Relaxed structures: P4/mbm Nb3Si2(100) on R-3m LaCuO2(11-20)

5 cells of Nb3Si2(100) on 3 of LaCuO2(11-20), with [010] along [1-100]; the film is strained by −1.2% and −3.3% in the plane and +1.9% along its normal. The learned potential PET-MAD placed the film on the substrate, for up to three pairs of terminations. DFT then relaxed up to 6 Å on each side of the interface, with the rest of the substrate held and the rest of the film rigid, and the same atoms of each slab alone.

The strained slab of P4/mbm Nb3Si2(100) alone (60 Nb and 40 Si atoms), relaxed in r2SCAN+rVV10:
100
Lattice="-2.4254 6.178 0 -15.7364 -6.178 0 0 0 25.6" pbc="T T F"
Si -17.418 -1.297 6.494
Si -14.27 -0.062 6.495
Si -11.123 1.174 6.495
Si -7.976 2.41 6.495
Si -4.828 3.645 6.495
Nb -15.18 -2.371 7.072
Nb -12.032 -1.136 7.072
Nb -8.885 0.1 7.072
Nb -5.738 1.335 7.072
Nb -2.591 2.571 7.072
Nb -16.318 0.527 8.011
Nb -13.17 1.763 8.011
Nb -10.023 2.998 8.011
Nb -6.876 4.234 8.011
Nb -3.728 5.469 8.011
Si -16.182 -4.444 8.109
Si -13.035 -3.209 8.109
Si -9.887 -1.973 8.109
Si -6.741 -0.737 8.109
Si -3.593 0.498 8.109
Nb -17.105 -2.092 9.111
Nb -13.958 -0.857 9.111
Nb -10.811 0.379 9.111
Nb -7.664 1.615 9.111
Nb -4.517 2.85 9.111
Si -15.598 -5.932 9.946
Si -12.451 -4.696 9.946
Si -9.303 -3.461 9.946
Si -6.156 -2.225 9.946
Si -3.009 -0.99 9.946
Nb -14.738 -3.498 10.291
Nb -11.59 -2.263 10.291
Nb -8.443 -1.027 10.291
Nb -5.296 0.208 10.291
Nb -2.148 1.444 10.291
Nb -15.959 -0.387 11.365
Nb -12.812 0.849 11.365
Nb -9.664 2.084 11.365
Nb -6.517 3.32 11.365
Nb -3.37 4.556 11.365
Si -16.803 -2.862 11.646
Si -13.656 -1.627 11.646
Si -10.509 -0.391 11.646
Si -7.362 0.844 11.646
Si -4.214 2.08 11.646
Nb -15.896 -5.18 12.515
Nb -12.748 -3.945 12.515
Nb -9.601 -2.709 12.515
Nb -6.454 -1.474 12.515
Nb -3.306 -0.238 12.515
Si -17.41 -1.31 13.386
Si -14.262 -0.074 13.386
Si -11.115 1.161 13.386
Si -7.968 2.397 13.386
Si -4.82 3.632 13.386
Nb -15.109 -2.553 13.673
Nb -11.962 -1.317 13.673
Nb -8.815 -0.082 13.673
Nb -5.668 1.154 13.673
Nb -2.52 2.389 13.673
Nb -16.332 0.567 14.721
Nb -13.185 1.803 14.721
Nb -10.037 3.038 14.721
Nb -6.89 4.274 14.721
Nb -3.743 5.51 14.721
Si -16.202 -4.392 15.065
Si -13.055 -3.156 15.065
Si -9.908 -1.92 15.065
Si -6.76 -0.685 15.065
Si -3.613 0.551 15.065
Nb -17.097 -2.116 15.943
Nb -13.95 -0.881 15.943
Nb -10.802 0.355 15.943
Nb -7.655 1.59 15.943
Nb -4.508 2.826 15.943
Si -15.577 -5.983 16.694
Si -12.43 -4.748 16.694
Si -9.283 -3.512 16.694
Si -6.135 -2.276 16.694
Si -2.988 -1.041 16.694
Nb -14.727 -3.52 17.167
Nb -11.579 -2.284 17.167
Nb -8.432 -1.049 17.167
Nb -5.285 0.187 17.167
Nb -2.138 1.423 17.167
Nb -15.937 -0.439 17.981
Nb -12.79 0.796 17.981
Nb -9.642 2.032 17.981
Nb -6.495 3.268 17.981
Nb -3.348 4.503 17.981
Si -16.816 -2.827 18.66
Si -13.668 -1.592 18.66
Si -10.521 -0.356 18.66
Si -7.374 0.879 18.66
Si -4.226 2.115 18.66
Nb -15.874 -5.243 19.085
Nb -12.727 -4.007 19.085
Nb -9.58 -2.772 19.085
Nb -6.432 -1.536 19.085
Nb -3.285 -0.3 19.085
